Relaxed point defects in SiC (P63mc)

Each is one defect in a periodic cell, named by the atoms that it adds and removes. Nearby atoms may have rearranged, and its site needn't be the most stable one. Unless it was free, the lattice is the bulk crystal's, which may come from another functional.

O in place of one Si atom (C48OSi47, charge +2), loosely relaxed in r2SCAN:
96
Lattice="0 0 10.0763 9.2329 5.3306 0 0 10.6612 0" pbc="T T T"
Si 4.631 7.991 0.003
Si 7.744 7.963 0.022
Si 6.172 10.653 0.005
C 1.782 2.806 1.785
C 0.001 5.333 1.885
C 3.095 5.344 1.875
C 6.143 5.323 1.885
C 1.532 8.011 1.885
C 4.643 7.993 1.891
C 6.177 10.63 1.894
C 3.088 10.655 1.883
C 4.63 13.331 1.875
C 7.699 13.321 1.88
C 9.204 15.878 1.854
C 7.774 7.914 1.997
Si 4.612 4.439 2.528
Si 7.633 4.423 2.544
Si 1.536 4.506 2.534
Si -0.001 7.112 2.53
Si 3.083 7.121 2.535
Si 1.575 9.783 2.549
Si 4.63 9.763 2.533
Si 3.122 12.398 2.539
Si 6.164 12.415 2.534
Si 6.141 7.067 2.56
O 8.995 7.134 2.649
Si 7.728 9.771 2.562
C 9.155 7.121 4.286
C 4.604 4.441 4.416
C 7.667 4.432 4.414
C 1.53 4.458 4.404
C 3.066 7.114 4.42
C 6.123 7.097 4.433
C 1.534 9.781 4.418
C 4.609 9.772 4.422
C 7.685 9.788 4.433
C 3.071 12.432 4.407
C 6.145 12.434 4.419
C 9.224 12.442 4.418
Si 1.532 2.679 4.966
Si 4.611 2.667 5.041
Si 3.074 5.338 5.041
Si 1.528 7.997 5.047
Si 7.637 8.017 5.026
Si 7.683 13.318 5.047
Si 9.207 15.974 4.991
Si 6.137 5.326 5.056
Si 4.599 8 5.057
Si 3.076 10.659 5.052
Si 6.143 10.664 5.056
Si 9.225 10.671 5.053
C 1.513 2.656 6.875
C 3.07 5.335 6.924
C 6.148 5.327 6.933
C 9.224 5.35 6.889
C 1.537 8.003 6.931
C 4.618 7.997 6.942
C 7.699 7.989 6.909
C 3.078 10.66 6.931
C 6.155 10.656 6.941
C 9.232 10.665 6.933
C 4.611 13.321 6.925
C 7.689 13.328 6.93
Si 1.536 0.888 7.525
Si 3.07 3.552 7.518
Si 7.687 6.221 7.54
Si 9.226 8.885 7.537
Si 9.229 14.225 7.538
Si 6.15 3.553 7.557
Si 1.535 6.225 7.558
Si 4.614 6.219 7.56
Si 3.08 8.885 7.563
Si 6.165 8.878 7.57
Si 4.619 11.545 7.562
Si 7.693 11.551 7.562
C 0.01 3.554 9.447
C 3.096 3.561 9.438
C 7.695 6.216 9.443
C 1.549 11.55 9.436
C 1.542 6.225 9.453
C 4.623 6.22 9.451
C 0.007 8.893 9.458
C 3.092 8.883 9.458
C 6.193 8.866 9.492
C 4.629 11.541 9.457
C 7.702 11.551 9.455
C 6.161 14.215 9.45
Si 0 0.028 10.03
Si 1.543 2.663 10.005
Si 0.005 5.337 10.069
Si 3.082 5.342 10.061
Si 6.151 5.326 10.07
Si 1.549 8.002 10.071
Si 3.091 10.655 10.066
Si 4.63 13.318 10.061
Si 7.695 13.327 10.068

O in place of one Si atom (C48OSi47), loosely relaxed in r2SCAN:
96
Lattice="0 0 10.0763 9.2329 5.3306 0 0 10.6612 0" pbc="T T T"
Si 4.612 2.663 0.011
Si 0.001 5.333 0.005
Si 3.076 5.329 0.011
Si 6.153 5.328 0.006
Si 1.54 8 0.011
Si 4.62 7.994 0.011
Si 3.079 10.661 0.005
Si 6.16 10.659 0.01
Si 7.694 13.328 0.011
C 1.537 2.676 1.857
C 4.595 2.657 1.899
C 0.001 5.343 1.893
C 3.065 5.32 1.898
C 6.146 5.323 1.895
C 9.223 5.325 1.856
C 1.536 8.017 1.898
C 4.637 7.989 1.899
C 7.726 7.978 1.864
C 6.172 10.644 1.898
C 3.085 10.656 1.894
C 7.694 13.338 1.899
O 9.185 7.132 2.32
Si 1.51 4.437 2.539
Si 4.605 4.435 2.532
Si 7.682 4.466 2.54
Si 3.079 7.109 2.533
Si 6.181 7.082 2.54
Si 1.54 9.807 2.539
Si 4.623 9.766 2.531
Si 7.727 9.76 2.539
Si 3.046 12.417 2.54
Si 6.154 12.432 2.533
Si 9.232 12.448 2.531
C 3.076 1.776 4.424
C 1.538 4.444 4.424
C 4.616 4.441 4.425
C -0.001 7.108 4.425
C 3.077 7.107 4.425
C 6.154 7.106 4.425
C 1.538 9.772 4.424
C 4.615 9.772 4.424
C 7.693 9.773 4.424
C 6.154 12.436 4.425
C 7.692 15.101 4.425
C 9.231 7.108 4.578
Si -0.001 0.001 5.035
Si 1.538 2.666 5.036
Si 4.615 2.664 5.047
Si 0 5.329 5.048
Si 3.077 5.33 5.047
Si 6.156 5.33 5.049
Si 1.539 7.997 5.046
Si 4.616 7.995 5.047
Si 7.694 7.996 5.04
Si 3.076 10.661 5.048
Si 6.155 10.66 5.046
Si 7.693 13.325 5.047
C 1.548 2.67 6.936
C 0.001 5.333 6.933
C 3.079 5.331 6.936
C 6.153 5.329 6.934
C 1.54 7.994 6.935
C 4.616 7.996 6.936
C 7.684 8.001 6.938
C 0 10.65 6.936
C 3.08 10.66 6.933
C 6.155 10.662 6.935
C 4.619 13.326 6.936
C 7.695 13.325 6.936
Si 0.001 3.553 7.55
Si 1.539 0.888 7.551
Si 3.082 3.555 7.567
Si 1.541 6.219 7.566
Si 4.617 6.22 7.567
Si 7.696 6.219 7.55
Si 0.002 8.881 7.567
Si 3.079 8.885 7.566
Si 6.153 8.886 7.569
Si 4.618 11.55 7.567
Si 7.695 11.549 7.566
Si 6.157 14.214 7.567
C 0.002 3.56 9.441
C 7.69 6.216 9.442
C 1.543 11.547 9.443
C 3.077 3.553 9.464
C 1.541 6.221 9.462
C 4.616 6.218 9.462
C 0.001 8.885 9.465
C 3.081 8.884 9.462
C 6.16 8.882 9.467
C 4.62 11.548 9.463
C 7.696 11.551 9.462
C 6.154 14.213 9.463
Si 1.524 2.657 10.056
Si 9.231 5.346 10.057
Si 7.712 7.986 10.054

O in place of one Si atom (C48OSi47, charge -2), loosely relaxed in r2SCAN:
96
Lattice="0 0 10.0763 9.2329 5.3306 0 0 10.6612 0" pbc="T T T"
Si 3.12 5.316 0.002
Si 6.285 5.31 0.005
Si 4.614 7.988 0.002
Si 2.945 10.639 0.005
Si 6.114 10.647 0.001
Si 4.619 13.321 0.002
C 1.532 2.661 1.883
C 0 5.331 1.888
C 3.092 5.318 1.889
C 6.181 5.319 1.892
C 1.544 7.981 1.89
C 4.618 7.985 1.89
C 7.702 7.993 1.881
C 6.14 10.649 1.889
C 3.052 10.65 1.891
C 4.616 13.317 1.89
C 7.691 13.312 1.89
C 0.001 10.635 2.21
Si 1.538 4.436 2.511
Si 4.633 4.436 2.513
Si -0.001 7.114 2.517
Si 3.071 7.098 2.512
Si 6.168 7.096 2.512
Si 9.231 7.058 2.523
Si 1.503 9.762 2.54
Si 4.598 9.766 2.513
Si 7.692 9.768 2.51
Si 3.064 12.427 2.512
Si 6.16 12.43 2.512
Si 7.729 15.094 2.54
C -0.001 1.814 4.434
C 4.615 4.434 4.413
C 1.539 4.451 4.409
C -0.001 7.112 4.416
C 3.087 7.092 4.408
C 6.162 7.1 4.414
C 1.583 9.738 4.444
C 4.617 9.764 4.413
C 7.691 9.782 4.409
C 3.07 12.43 4.414
C 6.144 12.425 4.408
C 7.649 15.069 4.444
Si 1.53 2.674 5.037
Si 0 5.342 5.037
Si 3.082 5.326 5.038
Si 6.157 5.315 5.049
Si 1.554 7.988 5.05
Si 4.619 7.986 5.035
Si 7.703 8.006 5.037
Si 0 10.645 4.952
Si 3.076 10.646 5.049
Si 6.15 10.658 5.037
Si 4.614 13.318 5.036
Si 7.679 13.319 5.049
C 1.541 2.678 6.917
C -0.001 5.341 6.927
C 3.088 5.328 6.93
C 6.162 5.334 6.935
C 1.552 7.98 6.915
C 4.615 7.992 6.926
C 7.691 8.01 6.915
C -0.001 10.633 6.871
C 3.072 10.664 6.936
C 6.144 10.659 6.929
C 4.618 13.325 6.926
C 7.681 13.312 6.915
Si 1.498 0.883 7.51
Si 7.736 6.216 7.508
Si 0.001 3.567 7.551
Si 3.082 3.551 7.559
Si 1.547 6.225 7.575
Si 4.635 6.216 7.566
Si 0.002 8.85 7.594
Si 3.065 8.878 7.562
Si 6.152 8.882 7.558
Si 4.6 11.549 7.567
Si 7.687 11.555 7.575
Si 6.17 14.209 7.562
C 1.381 0.96 9.39
C 0.001 3.594 9.444
C 7.855 6.296 9.388
C 0.004 8.662 9.366
C 3.093 3.547 9.451
C 1.588 6.188 9.464
C 4.693 6.207 9.46
C 3.067 8.864 9.453
C 6.139 8.881 9.45
C 4.544 11.543 9.46
C 7.646 11.516 9.464
C 6.172 14.199 9.454
O 9.229 5.957 9.935
Si 1.526 2.704 10.073
Si 0 5.353 10.072
Si 1.495 7.991 10.06
Si 7.707 8.038 10.071
Si 7.741 13.323 10.06

O in place of one Si atom (C48OSi47, charge -1, atomic moments summing to 0.6 μB), loosely relaxed in r2SCAN:
96
Lattice="0 0 10.0763 9.2329 5.3306 0 0 10.6612 0" pbc="T T T"
Si 6.146 5.315 0.035
Si 7.711 8.033 0.036
O 8.902 5.554 0.294
C 9.101 5.421 1.82
C 1.532 2.684 1.884
C 4.608 2.677 1.888
C 3.072 5.346 1.89
C 6.119 5.338 1.912
C 1.532 8.013 1.862
C 4.615 8.008 1.883
C 7.679 8.043 1.914
C 3.068 10.677 1.864
C 6.147 10.676 1.89
C 9.228 10.68 1.887
C 7.685 13.34 1.882
Si 1.49 9.81 2.415
Si 3.066 1.788 2.505
Si 7.648 4.448 2.52
Si 1.533 4.46 2.513
Si 4.596 4.451 2.534
Si 3.07 7.128 2.508
Si 6.148 7.122 2.529
Si 9.212 7.162 2.524
Si 4.604 9.784 2.508
Si 7.685 9.803 2.535
Si 6.147 12.451 2.511
Si 9.228 12.459 2.505
C 1.514 9.799 4.35
C 0 1.79 4.416
C 3.078 1.791 4.402
C 1.54 4.458 4.408
C 4.62 4.453 4.432
C 7.694 4.453 4.414
C -0.001 7.118 4.401
C 3.082 7.121 4.4
C 6.159 7.116 4.426
C 4.617 9.78 4.4
C 7.696 9.782 4.432
C 6.153 12.446 4.406
Si -0.001 0.012 5.041
Si 1.542 2.682 5.035
Si 4.618 2.671 5.043
Si 0.005 5.346 5.045
Si 3.079 5.346 5.041
Si 1.539 8.016 5.008
Si 4.619 8.007 5.038
Si 3.071 10.67 5.008
Si 6.154 10.671 5.041
Si 7.693 13.333 5.036
Si 6.168 5.342 5.063
Si 7.7 7.998 5.064
C 1.548 2.682 6.91
C 0.013 5.339 6.93
C 3.097 5.34 6.925
C 1.562 8.004 6.887
C 4.633 7.998 6.924
C 0.03 10.653 6.934
C 3.093 10.656 6.889
C 6.169 10.657 6.924
C 4.627 13.329 6.929
C 7.695 13.329 6.909
C 6.19 5.341 6.964
C 7.713 7.977 6.965
Si 3.087 8.891 7.541
Si 0.018 3.558 7.567
Si 3.088 3.558 7.562
Si 1.556 6.235 7.555
Si 4.639 6.224 7.566
Si 7.768 6.189 7.643
Si 0.021 8.866 7.569
Si 6.173 8.881 7.566
Si 4.626 11.547 7.553
Si 1.572 11.557 7.558
Si 7.707 11.559 7.564
Si 6.173 14.215 7.568
C 1.58 6.204 9.448
C 0.019 8.658 9.357
C 3.099 8.882 9.436
C 4.656 11.542 9.447
C 1.762 11.672 9.351
C 0.017 3.563 9.461
C 3.104 3.574 9.455
C 4.639 6.227 9.458
C 6.168 8.879 9.456
C 7.696 11.528 9.457
C 6.168 14.214 9.461
C 7.729 6.217 9.634
Si 1.541 8.001 10.043
Si 3.088 10.669 10.047
Si 1.56 2.663 10.063
Si 0.018 5.344 10.068
Si 3.101 5.333 10.075
Si 4.626 8 10.07
Si 6.174 10.656 10.074
Si 4.625 13.321 10.069
Si 7.723 13.328 10.059

O in place of one Si atom (C48OSi47, charge +1, atomic moments summing to 0.5 μB), loosely relaxed in r2SCAN:
96
Lattice="0 0 10.0763 9.2329 5.3306 0 0 10.6612 0" pbc="T T T"
Si 0 5.337 0.001
Si 3.07 5.33 0.009
Si 6.149 5.327 0
Si 1.542 8.004 0.009
Si 4.623 7.989 0.008
Si 3.083 10.658 0.001
Si 6.164 10.658 0.009
Si 4.612 13.32 0.008
Si 7.691 13.334 0.007
C 1.471 2.634 1.841
C 9.218 5.428 1.842
C 7.813 7.919 1.847
C 4.582 2.655 1.897
C 3.053 5.308 1.898
C 6.136 5.32 1.892
C 1.529 8.034 1.898
C 4.656 7.986 1.897
C 6.185 10.63 1.897
C 3.09 10.653 1.893
C 9.231 10.678 1.893
C 7.702 13.36 1.897
O 9.189 7.115 2.176
Si 1.49 4.44 2.548
Si 4.598 4.432 2.535
Si 7.669 4.485 2.546
Si 3.078 7.109 2.538
Si 6.192 7.067 2.545
Si 1.55 9.822 2.547
Si 4.632 9.762 2.536
Si 7.746 9.752 2.545
Si 3.045 12.399 2.548
Si 6.154 12.434 2.538
Si 9.231 12.456 2.536
C 3.073 1.776 4.426
C 1.535 4.44 4.426
C 4.614 4.442 4.424
C 7.692 4.445 4.426
C 3.076 7.108 4.425
C 6.157 7.105 4.426
C 1.536 9.777 4.425
C 4.615 9.773 4.424
C 7.696 9.768 4.426
C 6.155 12.437 4.425
C 9.232 12.437 4.424
C -0.001 1.776 4.67
Si 4.617 2.666 5.049
Si 3.078 5.331 5.05
Si 1.538 7.995 5.048
Si 4.615 7.997 5.049
Si 6.155 10.661 5.048
Si 7.694 13.325 5.049
Si 1.555 2.674 5.063
Si -0.001 5.331 5.055
Si 6.153 5.329 5.054
Si 7.677 8.004 5.064
Si 3.078 10.661 5.054
Si 9.232 15.972 5.063
C 1.55 2.672 6.95
C 0 5.336 6.935
C 3.075 5.331 6.937
C 6.149 5.327 6.934
C 1.54 7.997 6.936
C 4.617 7.994 6.937
C 7.682 8.002 6.949
C 0 10.648 6.95
C 3.083 10.658 6.936
C 6.157 10.661 6.936
C 4.616 13.325 6.936
C 7.693 13.327 6.937
Si 0 3.558 7.546
Si 7.69 6.216 7.545
Si 1.543 11.547 7.547
Si 3.086 3.558 7.571
Si 1.54 6.222 7.567
Si 4.614 6.219 7.567
Si 0.001 8.876 7.57
Si 3.081 8.882 7.567
Si 6.149 8.888 7.571
Si 4.621 11.549 7.567
Si 7.694 11.552 7.567
Si 6.154 14.213 7.567
C 0.001 3.564 9.435
C 7.685 6.213 9.432
C 1.548 11.546 9.437
C 3.077 3.553 9.472
C 6.151 3.552 9.464
C 1.538 6.226 9.465
C 4.613 6.215 9.464
C 0.001 8.888 9.472
C 3.085 8.883 9.465
C 6.161 8.882 9.472
C 4.623 11.546 9.465
C 7.697 11.556 9.464
Si 1.522 2.657 10.022
Si 9.23 5.351 10.021
Si 7.712 7.983 10.023

O in place of one Si atom (C48OSi47, charge +2), loosely relaxed in HSE06:
96
Lattice="0 0 10.0763 9.2329 5.3306 0 0 10.6612 0" pbc="T T T"
Si 4.63 7.992 0.001
Si 7.738 7.966 0.029
Si 6.17 10.653 0.004
C 1.796 2.814 1.777
C 3.093 5.345 1.877
C 6.144 5.327 1.888
C 1.53 8.01 1.885
C 4.64 7.994 1.89
C 6.177 10.63 1.893
C 3.087 10.656 1.881
C 9.231 10.662 1.888
C 4.629 13.333 1.878
C 7.696 13.319 1.883
C 9.204 15.87 1.852
C 7.784 7.908 2
Si 4.612 4.442 2.527
Si 7.627 4.418 2.545
Si 1.536 4.518 2.539
Si 3.083 7.125 2.533
Si 4.631 9.762 2.532
Si 3.134 12.393 2.543
Si 6.163 12.413 2.533
Si 9.23 12.443 2.53
Si 6.145 7.076 2.554
O 9.009 7.123 2.638
Si 1.582 9.776 2.55
Si 7.723 9.763 2.557
C 9.156 7.119 4.273
C 3.067 1.773 4.409
C 4.604 4.441 4.416
C 7.667 4.434 4.415
C 1.529 4.456 4.406
C 3.066 7.114 4.419
C 6.128 7.099 4.429
C 1.531 9.782 4.418
C 4.611 9.772 4.421
C 7.687 9.783 4.431
C 6.145 12.436 4.419
C 9.224 12.441 4.419
Si 1.524 2.675 4.967
Si 4.612 2.668 5.042
Si 3.074 5.339 5.043
Si 9.205 5.319 4.992
Si 1.529 7.997 5.046
Si 7.644 8.012 5.029
Si 7.683 13.318 5.048
Si 6.136 5.328 5.057
Si 4.601 7.999 5.054
Si 3.077 10.658 5.05
Si 6.145 10.664 5.053
Si 9.223 10.67 5.055
C 1.512 2.657 6.874
C 0 5.333 6.935
C 3.071 5.333 6.926
C 6.148 5.327 6.934
C 9.223 5.35 6.89
C 1.536 8.002 6.931
C 4.617 7.998 6.939
C 7.696 7.99 6.912
C 3.077 10.662 6.929
C 6.155 10.656 6.94
C 4.611 13.322 6.926
C 7.691 13.328 6.932
Si 1.536 0.888 7.523
Si 3.068 3.55 7.52
Si 7.686 6.221 7.543
Si 9.226 8.885 7.539
Si 9.231 14.226 7.541
Si 6.152 3.553 7.559
Si 1.536 6.225 7.56
Si 4.614 6.221 7.56
Si 3.08 8.885 7.562
Si 6.162 8.879 7.572
Si 4.619 11.545 7.562
Si 7.693 11.551 7.563
C 3.097 3.562 9.439
C 7.695 6.219 9.447
C 1.545 11.551 9.436
C 0.004 3.553 9.45
C 1.542 6.224 9.456
C 4.623 6.22 9.453
C 0.006 8.891 9.46
C 3.09 8.885 9.457
C 6.191 8.867 9.492
C 4.628 11.544 9.457
C 7.701 11.55 9.456
C 6.161 14.215 9.453
Si 1.543 2.666 9.988
Si 9.231 5.354 10.021
Si 0.004 5.337 10.071
Si 3.083 5.342 10.063
Si 6.15 5.326 10.071
Si 1.549 8.002 10.07
Si 3.09 10.657 10.064
Si 4.63 13.32 10.063
Si 7.695 13.325 10.069

O in place of one Si atom (C48OSi47, charge +1, atomic moments summing to 0.5 μB), loosely relaxed in HSE06:
96
Lattice="0 0 10.0763 9.2329 5.3306 0 0 10.6612 0" pbc="T T T"
Si 0 5.338 0
Si 3.07 5.33 0.008
Si 6.148 5.326 -0.001
Si 1.541 8.004 0.009
Si 4.622 7.99 0.009
Si 3.083 10.658 0
Si 6.163 10.659 0.009
Si 4.611 13.321 0.009
Si 7.691 13.333 0.008
C 1.456 2.625 1.84
C 9.218 5.446 1.843
C 7.819 7.915 1.848
C 4.58 2.653 1.9
C 3.05 5.307 1.899
C 6.137 5.32 1.894
C 1.529 8.036 1.9
C 4.657 7.985 1.899
C 6.186 10.63 1.899
C 3.088 10.654 1.895
C 9.231 10.676 1.895
C 7.702 13.363 1.899
O 9.2 7.111 2.126
Si 1.491 4.438 2.545
Si 4.597 4.431 2.534
Si 7.673 4.487 2.544
Si 3.078 7.109 2.534
Si 6.195 7.07 2.543
Si 7.744 9.748 2.542
Si 1.546 9.823 2.544
Si 4.632 9.762 2.535
Si 3.044 12.402 2.545
Si 6.155 12.434 2.534
Si 9.23 12.457 2.535
C 3.073 1.774 4.424
C 1.534 4.44 4.424
C 4.613 4.44 4.424
C 7.692 4.446 4.425
C -0.001 7.109 4.424
C 3.077 7.108 4.423
C 6.159 7.104 4.425
C 1.537 9.778 4.424
C 4.617 9.771 4.424
C 7.698 9.768 4.424
C 6.155 12.436 4.423
C 0 1.776 4.694
Si 3.078 5.331 5.048
Si 1.539 7.996 5.048
Si 4.616 7.995 5.048
Si 6.156 10.66 5.048
Si 4.618 13.326 5.048
Si 7.694 13.325 5.049
Si 1.559 2.677 5.069
Si -0.001 5.333 5.052
Si 6.152 5.328 5.053
Si 7.674 8.006 5.071
Si -0.001 10.638 5.07
Si 3.08 10.659 5.053
C 0 5.335 6.934
C 3.077 5.331 6.937
C 6.15 5.327 6.934
C 1.54 7.996 6.936
C 4.617 7.995 6.937
C 3.082 10.659 6.935
C 6.156 10.66 6.937
C 4.616 13.325 6.936
C 7.694 13.326 6.937
C 1.551 2.672 6.954
C 7.682 8.002 6.955
C 0 10.647 6.955
Si 0 3.56 7.552
Si 3.087 3.558 7.57
Si 1.54 6.221 7.565
Si 4.615 6.219 7.566
Si 7.688 6.215 7.551
Si 0.001 8.875 7.571
Si 3.08 8.882 7.566
Si 6.148 8.889 7.573
Si 1.545 11.546 7.552
Si 4.62 11.549 7.566
Si 7.694 11.551 7.566
Si 6.155 14.212 7.565
C 0 3.563 9.441
C 7.686 6.215 9.439
C 1.546 11.546 9.442
C 3.079 3.555 9.469
C 6.151 3.551 9.463
C 1.539 6.226 9.464
C 4.612 6.216 9.464
C 0 8.885 9.47
C 3.084 8.883 9.464
C 6.157 8.884 9.471
C 4.622 11.547 9.464
C 7.696 11.555 9.464
Si 1.526 2.66 10.019
Si 9.229 5.345 10.022
Si 7.706 7.987 10.027

O in place of one Si atom (C48OSi47), loosely relaxed in HSE06:
96
Lattice="0 0 10.0763 9.2329 5.3306 0 0 10.6612 0" pbc="T T T"
Si 4.61 2.662 0.014
Si 0 5.335 0.004
Si 3.073 5.328 0.014
Si 6.152 5.328 0.005
Si 1.54 8.002 0.013
Si 4.622 7.992 0.013
Si 3.079 10.661 0.004
Si 6.161 10.659 0.013
Si 7.693 13.332 0.013
C 1.468 2.643 1.84
C 9.216 5.4 1.839
C 7.812 7.928 1.843
C 4.581 2.652 1.904
C 3.053 5.311 1.903
C 6.141 5.322 1.897
C 1.533 8.032 1.903
C 4.655 7.985 1.903
C 6.184 10.633 1.902
C 3.085 10.655 1.896
C 9.232 10.677 1.896
C 7.697 13.355 1.903
O 9.186 7.134 2.073
Si 3.028 1.748 2.549
Si 1.493 4.43 2.549
Si 4.6 4.433 2.535
Si 7.679 4.484 2.55
Si 3.08 7.109 2.538
Si 6.207 7.077 2.546
Si 7.744 9.741 2.545
Si 1.539 9.825 2.549
Si 4.629 9.764 2.535
Si 6.154 12.432 2.539
Si 9.231 12.454 2.535
C 3.07 1.776 4.429
C 1.535 4.437 4.429
C 4.614 4.439 4.425
C 7.695 4.445 4.43
C 0.001 7.109 4.425
C 3.079 7.106 4.428
C 6.163 7.106 4.428
C 1.535 9.777 4.428
C 4.618 9.771 4.425
C 7.698 9.765 4.426
C 6.155 12.436 4.428
C 0.002 1.774 4.617
Si 4.611 2.661 5.049
Si 3.075 5.326 5.049
Si 1.54 8.001 5.048
Si 4.623 7.994 5.048
Si 6.16 10.656 5.048
Si 7.696 13.329 5.049
Si 0.001 0.028 5.052
Si 1.514 2.65 5.054
Si 0 5.329 5.05
Si 6.156 5.33 5.051
Si 7.721 7.98 5.053
Si 3.077 10.661 5.051
C 0.001 5.334 6.935
C 3.079 5.33 6.94
C 6.152 5.327 6.936
C 1.541 7.994 6.939
C 4.617 7.995 6.939
C 3.08 10.66 6.937
C 6.156 10.662 6.939
C 4.618 13.326 6.94
C 7.695 13.326 6.939
C 1.555 2.675 6.954
C 7.677 8.005 6.953
C 9.232 15.971 6.953
Si 1.538 0.888 7.55
Si 0 3.554 7.549
Si 7.695 6.219 7.549
Si 3.082 3.555 7.571
Si 1.541 6.219 7.567
Si 4.617 6.219 7.567
Si 0.003 8.88 7.571
Si 3.079 8.884 7.567
Si 6.152 8.887 7.571
Si 4.618 11.549 7.567
Si 7.695 11.55 7.567
Si 6.157 14.213 7.567
C 7.685 6.216 9.439
C 9.231 8.895 9.439
C 1.545 11.547 9.444
C 3.081 3.556 9.469
C 6.152 3.551 9.467
C 1.541 6.223 9.466
C 4.614 6.217 9.466
C 0.001 8.88 9.469
C 3.082 8.883 9.467
C 6.152 8.887 9.468
C 4.621 11.549 9.467
C 7.695 11.554 9.466
Si 1.525 2.662 10.03
Si 9.228 5.344 10.029
Si 7.701 7.992 10.032

O in place of one Si atom (C48OSi47, charge -1, atomic moments summing to 0.6 μB), loosely relaxed in HSE06:
96
Lattice="0 0 10.0763 9.2329 5.3306 0 0 10.6612 0" pbc="T T T"
Si 4.604 2.664 0.014
Si -0.001 5.34 0.004
Si 3.084 5.332 0.01
Si 6.17 5.331 0.014
Si 1.541 7.992 0.02
Si 4.627 7.994 0.014
Si 0.002 10.637 0.042
Si 3.065 10.66 0.014
Si 6.146 10.66 0.011
Si 7.69 13.32 0.019
C 1.389 2.744 1.839
C 7.847 8.078 1.838
C 0.001 10.428 1.85
C 4.545 2.663 1.9
C 3.088 5.324 1.896
C 6.173 5.326 1.901
C 0 5.368 1.895
C 1.579 7.967 1.905
C 4.686 7.987 1.901
C 3.062 10.655 1.899
C 6.141 10.657 1.897
C 7.65 13.293 1.905
O 9.223 7.517 2.207
Si 2.955 1.768 2.531
Si 4.618 4.44 2.529
Si 1.523 4.481 2.532
Si 3.119 7.097 2.528
Si 6.272 7.099 2.531
Si 1.524 9.753 2.532
Si 4.61 9.768 2.528
Si 7.706 9.815 2.531
Si 6.11 12.427 2.528
Si 9.231 12.459 2.523
Si 7.708 15.083 2.532
C 3.054 1.774 4.42
C 1.536 4.444 4.423
C 4.618 4.439 4.424
C 3.091 7.099 4.422
C 6.178 7.104 4.421
C 1.541 9.752 4.428
C 4.614 9.767 4.423
C 7.695 9.774 4.422
C 6.138 12.428 4.422
C 9.231 12.437 4.42
C 7.69 15.083 4.429
C 0.001 1.758 4.643
Si 4.6 2.659 5.038
Si 0 5.331 5.046
Si 3.08 5.324 5.046
Si 6.168 5.324 5.044
Si 1.544 7.987 5.043
Si 4.632 7.987 5.038
Si 0 10.658 5.037
Si 3.066 10.655 5.042
Si 6.153 10.654 5.045
Si 7.685 13.317 5.044
Si 1.517 2.655 5.057
Si 7.718 7.985 5.055
C 0 5.335 6.931
C 3.084 5.329 6.935
C 6.162 5.326 6.936
C 1.545 7.984 6.932
C 4.62 7.991 6.931
C 3.073 10.655 6.934
C 6.149 10.658 6.935
C 4.613 13.322 6.931
C 7.687 13.315 6.933
C 1.554 2.671 6.956
C 7.681 8.002 6.955
C 0.002 10.625 6.951
Si 0.002 3.556 7.549
Si 3.083 3.555 7.57
Si 1.544 6.214 7.567
Si 4.625 6.215 7.566
Si 7.709 6.212 7.567
Si 0 8.861 7.572
Si 3.08 8.877 7.567
Si 6.152 8.884 7.569
Si 1.528 11.542 7.566
Si 4.61 11.546 7.566
Si 7.69 11.544 7.567
Si 6.154 14.209 7.567
C 0.002 3.574 9.428
C 1.53 0.886 9.463
C 3.082 3.56 9.461
C 1.546 6.216 9.461
C 4.627 6.218 9.462
C 7.708 6.217 9.464
C -0.001 8.856 9.452
C 3.083 8.88 9.465
C 6.152 8.889 9.46
C 4.608 11.549 9.462
C 7.686 11.545 9.461
C 6.152 14.212 9.466
Si 1.523 2.675 10.042
Si 7.71 8.007 10.041

O in place of one Si atom (C48OSi47, charge -2), loosely relaxed in HSE06:
96
Lattice="0 0 10.0763 9.2329 5.3306 0 0 10.6612 0" pbc="T T T"
Si 0.015 5.319 0.009
Si 6.179 5.332 0.008
Si 1.545 7.991 0
Si 4.63 7.988 0.017
Si 0.036 10.626 0.03
Si 3.079 10.663 0.001
Si 6.174 10.653 0.017
Si 1.572 2.66 0.053
Si 7.78 7.954 0.101
C 1.693 2.755 1.832
C 0.034 10.413 1.789
C 0.017 5.334 1.894
C 3.12 5.347 1.881
C 6.176 5.334 1.893
C 1.583 7.958 1.886
C 4.617 7.998 1.898
C 6.164 10.648 1.899
C 3.093 10.659 1.878
C 4.661 13.31 1.88
C 7.693 13.292 1.883
C 7.69 8.006 2.072
Si 3.051 1.802 2.476
Si 1.574 4.41 2.475
Si 4.634 4.427 2.499
Si 0.021 7.113 2.501
Si 3.095 7.095 2.509
Si 1.526 9.771 2.477
Si 4.613 9.774 2.514
Si 6.169 12.426 2.506
Si 7.751 15.102 2.475
Si 6.13 7.101 2.556
Si 7.714 9.803 2.559
O 8.64 7.131 2.886
C 9.074 7.183 4.341
C 3.063 1.784 4.389
C 4.613 4.445 4.405
C 7.679 4.439 4.387
C 1.539 4.472 4.387
C 3.072 7.118 4.411
C 6.114 7.114 4.445
C 1.531 9.786 4.393
C 4.612 9.78 4.417
C 7.681 9.806 4.447
C 6.146 12.441 4.408
C 9.23 12.447 4.406
Si 1.495 2.683 4.923
Si 4.601 2.666 5.017
Si 0.008 5.344 5.037
Si 3.074 5.339 5.02
Si 6.154 5.329 5.033
Si 9.203 5.359 4.959
Si 1.535 8.013 5.018
Si 3.062 10.675 5.016
Si 6.142 10.679 5.049
Si 7.687 13.335 5.016
Si 4.595 8.007 5.052
Si 7.621 8.037 5.09
C 1.516 2.661 6.862
C 0.006 5.332 6.929
C 3.082 5.336 6.909
C 6.162 5.332 6.926
C 9.231 5.348 6.879
C 1.547 7.995 6.906
C 4.619 8.004 6.946
C 3.079 10.665 6.913
C 6.154 10.657 6.944
C 4.62 13.324 6.906
C 7.69 13.324 6.905
C 7.681 8.007 6.962
Si 1.536 0.897 7.541
Si 3.073 3.549 7.523
Si 0.004 8.885 7.521
Si 0.008 3.549 7.568
Si 1.546 6.221 7.557
Si 4.621 6.217 7.559
Si 7.707 6.221 7.572
Si 3.077 8.891 7.56
Si 6.161 8.884 7.61
Si 4.615 11.552 7.56
Si 7.7 11.552 7.559
Si 6.159 14.215 7.554
C 3.102 3.55 9.398
C 1.557 6.211 9.449
C 4.634 6.216 9.449
C 0.016 8.859 9.387
C 1.554 11.549 9.43
C 7.708 11.542 9.45
C 6.174 14.212 9.447
C 0.027 3.545 9.464
C 7.725 6.208 9.467
C 3.094 8.881 9.451
C 6.2 8.86 9.519
C 4.635 11.541 9.451
Si 3.096 5.312 10.073
Si 4.627 13.327 10.072
Si 7.72 13.324 10.074
